Relaxed structures: I4/mmm Na2HgO2(110) on Pm-3m BaSnO3(110)

3 cells of Na2HgO2(110) on 4 of BaSnO3(110), with [1-1-1] along [1-11]; the film is strained by +1.2% and +0.5% in the plane and −0.4% along its normal. The learned potential PET-MAD placed the film on the substrate, for up to three pairs of terminations. DFT then relaxed up to 6 Å on each side of the interface, with the rest of the substrate held and the rest of the film rigid, and the same atoms of each slab alone.

The interface (28 Ba, 24 Hg, 48 Na, 132 O and 28 Sn atoms), relaxed in r2SCAN+rVV10:
260
Lattice="4.1233 5.8312 0 -12.3698 5.8312 0 0 0 51.84" pbc="T T F"
O -6.184 4.471 6.716
O -2.061 4.471 6.716
O 2.063 4.471 6.716
O -6.184 10.302 6.716
Ba -8.245 5.684 7.724
Ba -4.122 5.684 7.724
Ba 0.001 5.684 7.724
Ba -8.245 11.515 7.724
O -4.122 2.621 7.868
O 0.001 2.621 7.868
O -8.245 8.452 7.868
O -4.122 8.452 7.868
Sn -6.183 2.974 7.965
Sn -2.06 2.974 7.965
Sn 2.063 2.974 7.965
Sn -6.183 8.805 7.965
O -2.061 1.304 9.164
O -10.308 7.136 9.164
O -6.185 7.136 9.164
O -2.061 7.136 9.164
O -6.188 4.23 9.536
O -2.065 4.23 9.536
O 2.058 4.23 9.536
O -6.188 10.061 9.536
O -0.001 0.017 10.795
Ba -4.126 2.889 10.846
Ba -0.003 2.889 10.846
Sn -10.309 5.826 10.799
O -8.247 5.848 10.795
Sn -6.185 5.826 10.799
O -4.124 5.848 10.795
Sn -2.062 5.826 10.799
O -0.001 5.848 10.795
Sn 2.061 5.826 10.799
Ba -8.249 8.72 10.846
Ba -4.126 8.72 10.846
O -2.062 1.458 12.268
O -6.185 4.373 12.268
O -2.062 4.373 12.268
O 2.062 4.373 12.268
O -10.308 7.289 12.268
O -6.185 7.289 12.268
O -2.062 7.289 12.268
O -6.185 10.205 12.268
Ba 0 0 13.726
Sn -6.185 2.916 13.726
O -4.123 2.916 13.726
Sn -2.062 2.916 13.726
O 0 2.916 13.726
Sn 2.062 2.916 13.726
Ba -8.246 5.831 13.726
Ba -4.123 5.831 13.726
Ba 0 5.831 13.726
O -8.246 8.747 13.726
Sn -6.185 8.747 13.726
O -4.123 8.747 13.726
O -2.062 1.458 15.184
O -6.185 4.373 15.184
O -2.062 4.373 15.184
O 2.062 4.373 15.184
O -10.308 7.289 15.184
O -6.185 7.289 15.184
O -2.062 7.289 15.184
O -6.185 10.205 15.184
O 0 0 16.642
Ba -4.123 2.916 16.642
Ba 0 2.916 16.642
Sn -10.308 5.831 16.642
O -8.246 5.831 16.642
Sn -6.185 5.831 16.642
O -4.123 5.831 16.642
Sn -2.062 5.831 16.642
O 0 5.831 16.642
Sn 2.062 5.831 16.642
Ba -8.246 8.747 16.642
Ba -4.123 8.747 16.642
O -2.062 1.458 18.099
O -6.185 4.373 18.099
O -2.062 4.373 18.099
O 2.062 4.373 18.099
O -10.308 7.289 18.099
O -6.185 7.289 18.099
O -2.062 7.289 18.099
O -6.185 10.205 18.099
Ba 0 0 19.557
Sn -6.185 2.916 19.557
O -4.123 2.916 19.557
Sn -2.062 2.916 19.557
O 0 2.916 19.557
Sn 2.062 2.916 19.557
Ba -8.246 5.831 19.557
Ba -4.123 5.831 19.557
Ba 0 5.831 19.557
O -8.246 8.747 19.557
Sn -6.185 8.747 19.557
O -4.123 8.747 19.557
O -2.062 1.458 21.015
O -6.185 4.373 21.015
O -2.062 4.373 21.015
O 2.062 4.373 21.015
O -10.308 7.289 21.015
O -6.185 7.289 21.015
O -2.062 7.289 21.015
O -6.185 10.205 21.015
Sn -10.324 5.843 22.444
Ba -8.275 8.741 22.441
O -0.004 0.01 22.452
Ba -4.11 2.915 22.513
Ba -0.004 2.917 22.488
O -8.244 5.826 22.465
Sn -6.172 5.817 22.475
O -4.125 5.849 22.469
Sn -2.071 5.83 22.481
O 0.003 5.836 22.494
Sn 2.069 5.84 22.48
Ba -4.099 8.712 22.457
O -6.211 4.283 23.831
O -2.104 4.339 23.873
O 2.129 4.365 23.892
O -10.313 7.288 23.878
O -6.205 10.207 23.888
O -2.067 1.422 24.024
O -6.158 7.172 24.046
O -2.04 7.228 24.043
O 0.048 2.947 25.243
Ba -8.314 5.762 25.233
Ba -0.057 5.791 25.301
O -8.201 8.47 25.307
O -4.163 8.587 25.343
Sn -6.199 8.779 25.303
O -4.127 2.902 25.443
Sn -6.229 2.99 25.427
Ba 4.077 5.838 25.419
Sn -10.265 8.739 25.365
Sn -2.019 2.938 25.461
Ba -3.991 5.726 25.533
O -1.873 4.487 26.69
O -6.408 4.673 26.652
O -10.572 7.167 26.728
O 2.335 4.247 26.832
O -6.155 9.843 26.947
O -1.654 1.615 27.087
O -2.122 7.643 27.164
Na 0.398 3.052 27.761
Na -4.155 9.519 27.985
Hg -5.097 3.208 28.177
Hg 1.406 6.103 28.191
Hg -9.2 7.173 28.154
Na -7.957 9.855 28.299
Na -2.28 3.269 28.63
Na -1.924 5.859 28.551
Na -5.765 6.224 28.605
O -4.023 4.762 28.779
O 0.26 4.863 29.201
O -7.702 7.249 29.379
O -4.543 9.805 30.556
O -8.238 10.402 30.617
Hg -9.841 9.188 30.734
O 1.003 2.08 30.832
O -2.583 2.532 30.814
Hg -0.15 7.258 30.847
Hg -7.102 5.201 30.883
Na -10.337 5.784 30.908
O -1.848 6.199 30.904
Na -6.593 8.525 30.902
Na -0.936 0.86 30.957
Na -0.627 3.947 31.006
Na -3.767 4.761 30.991
O -5.505 6.405 31.024
Na -3.571 7.716 31.024
O -1.354 0.679 33.268
Na 0.649 1.907 33.269
Na -2.373 2.802 33.269
Hg -5.673 3.329 33.271
O -0.368 4.032 33.269
O -4.103 4.567 33.268
Hg 1.2 5.273 33.271
Na -2.1 5.795 33.269
O -9.989 5.976 33.269
Na -5.121 6.69 33.269
Hg -8.421 7.217 33.271
O -3.117 7.92 33.269
O -6.852 8.454 33.268
Na -4.849 9.682 33.269
Na -7.87 10.577 33.269
Na -0.998 0.859 35.627
O 1.006 2.089 35.627
O -2.729 2.623 35.626
Na -0.726 3.851 35.627
Na -3.747 4.746 35.627
Hg -7.047 5.273 35.629
Na -10.347 5.795 35.627
O -1.743 5.976 35.627
O -5.478 6.51 35.626
Hg -0.175 7.217 35.629
Na -3.475 7.739 35.627
Na -6.496 8.633 35.627
Hg -9.796 9.161 35.629
O -4.492 9.864 35.627
O -8.226 10.398 35.626
O -1.354 0.679 37.984
Na 0.649 1.907 37.985
Na -2.373 2.802 37.985
Hg -5.673 3.329 37.986
O -0.368 4.032 37.985
O -4.103 4.567 37.984
Hg 1.2 5.273 37.986
Na -2.1 5.795 37.985
O -9.989 5.976 37.985
Na -5.121 6.69 37.985
Hg -8.421 7.217 37.986
O -3.117 7.92 37.985
O -6.852 8.454 37.984
Na -4.849 9.682 37.985
Na -7.87 10.577 37.985
Na -0.998 0.859 40.343
O 1.006 2.089 40.343
O -2.729 2.623 40.342
Na -0.726 3.851 40.343
Na -3.747 4.746 40.343
Hg -7.047 5.273 40.344
Na -10.347 5.795 40.343
O -1.743 5.976 40.343
O -5.478 6.51 40.342
Hg -0.175 7.217 40.344
Na -3.475 7.739 40.343
Na -6.496 8.633 40.343
Hg -9.796 9.161 40.344
O -4.492 9.864 40.343
O -8.226 10.398 40.342
Na 0.649 1.934 42.705
Na -2.376 2.774 42.705
Hg -5.672 3.325 42.709
O -0.407 4.091 42.701
O -4.067 4.506 42.702
Hg 1.201 5.269 42.709
Na -2.099 5.822 42.705
O -10.028 6.035 42.701
O 2.805 6.45 42.702
Na -5.125 6.662 42.705
Hg -8.42 7.213 42.709
O -3.156 7.978 42.701
O -6.816 8.394 42.702
Na -4.848 9.709 42.705
Na -7.874 10.549 42.705
Na -0.945 0.849 45.047
Na -0.783 3.857 45.044
Na -3.694 4.736 45.047
Na -10.404 5.801 45.044
Na -3.532 7.745 45.044
Na -6.443 8.624 45.047
O 0.962 2.166 45.094
O -2.69 2.538 45.095
O -8.659 4.11 45.094
O -1.787 6.054 45.094
O -5.439 6.425 45.095
O -8.188 10.312 45.095
Hg -7.048 5.267 45.154
Hg -0.176 7.211 45.154
Hg -9.797 9.155 45.154

The strained slab of I4/mmm Na2HgO2(110) alone (24 Hg, 48 Na and 48 O atoms), relaxed in r2SCAN+rVV10:
120
Lattice="4.1233 5.8312 0 -12.3698 5.8312 0 0 0 30.24" pbc="T T F"
Hg -5.687 3.341 6.806
O -0.421 4.127 6.838
O -4.081 4.498 6.837
Hg 1.185 5.285 6.806
O -10.042 6.07 6.838
O 2.791 6.442 6.838
Hg -8.436 7.228 6.806
O -3.169 8.014 6.838
O -6.83 8.386 6.837
Na 0.579 1.928 6.881
Na -2.332 2.811 6.88
Na -2.169 5.815 6.881
Na -5.08 6.698 6.879
Na -4.919 9.703 6.881
Na -7.829 10.586 6.879
Na -1.019 0.842 9.223
O 0.96 2.163 9.217
O -2.712 2.576 9.216
Na -0.733 3.897 9.224
O -8.661 4.106 9.216
Na -3.768 4.729 9.223
Hg -7.061 5.285 9.216
Na -10.354 5.84 9.224
O -1.789 6.05 9.217
O -5.461 6.463 9.216
Hg -0.189 7.229 9.216
Na -3.482 7.784 9.224
Na -6.517 8.617 9.223
Hg -9.81 9.173 9.217
O -8.21 10.351 9.216
O -1.368 0.694 11.583
Na 0.635 1.922 11.584
Na -2.386 2.817 11.584
Hg -5.687 3.344 11.586
O -0.382 4.047 11.584
O -4.117 4.581 11.583
Hg 1.186 5.288 11.586
Na -2.114 5.809 11.584
O -10.003 5.991 11.584
Na -5.135 6.704 11.584
Hg -8.435 7.231 11.586
O -3.131 7.934 11.584
O -6.866 8.469 11.583
Na -4.863 9.697 11.584
Na -7.884 10.592 11.584
Na -1.012 0.873 13.942
O 0.992 2.103 13.942
O -2.743 2.638 13.941
Na -0.74 3.866 13.942
Na -3.761 4.761 13.942
Hg -7.061 5.288 13.944
Na -10.361 5.809 13.942
O -1.757 5.991 13.942
O -5.492 6.525 13.941
Hg -0.189 7.231 13.944
Na -3.489 7.753 13.942
Na -6.51 8.648 13.942
Hg -9.81 9.175 13.944
O -4.506 9.878 13.942
O -8.24 10.412 13.941
O -1.368 0.694 16.299
Na 0.635 1.922 16.3
Na -2.386 2.817 16.3
Hg -5.687 3.344 16.302
O -0.382 4.047 16.3
O -4.117 4.581 16.299
Hg 1.186 5.288 16.302
Na -2.114 5.809 16.3
O -10.003 5.991 16.3
Na -5.135 6.704 16.3
Hg -8.435 7.231 16.302
O -3.131 7.934 16.3
O -6.866 8.469 16.299
Na -4.863 9.697 16.3
Na -7.884 10.592 16.3
Na -1.012 0.873 18.658
O 0.992 2.103 18.658
O -2.743 2.638 18.657
Na -0.74 3.866 18.658
Na -3.761 4.761 18.658
Hg -7.061 5.288 18.66
Na -10.361 5.809 18.658
O -1.757 5.991 18.658
O -5.492 6.525 18.657
Hg -0.189 7.231 18.66
Na -3.489 7.753 18.658
Na -6.51 8.648 18.658
Hg -9.81 9.175 18.66
O -4.506 9.878 18.658
O -8.24 10.412 18.657
O -1.332 0.633 21.017
Na 0.635 1.949 21.021
Na -2.39 2.789 21.021
Hg -5.686 3.34 21.024
O -0.421 4.105 21.016
O -4.081 4.521 21.017
Hg 1.187 5.284 21.024
Na -2.113 5.836 21.021
O -10.042 6.049 21.016
Na -5.139 6.676 21.021
Hg -8.434 7.227 21.024
O -3.17 7.993 21.016
O -6.83 8.408 21.017
Na -4.862 9.723 21.021
Na -7.888 10.564 21.021
Na -0.959 0.863 23.363
O 0.948 2.181 23.41
O -2.704 2.552 23.41
Na -0.797 3.872 23.36
O -8.673 4.125 23.41
Na -3.708 4.751 23.363
Na -10.418 5.816 23.36
O -1.801 6.068 23.41
O -5.453 6.439 23.41
Na -3.546 7.759 23.36
Na -6.457 8.638 23.363
O -8.202 10.327 23.41
Hg -7.062 5.282 23.469
Hg -0.19 7.226 23.469
Hg -9.811 9.169 23.469
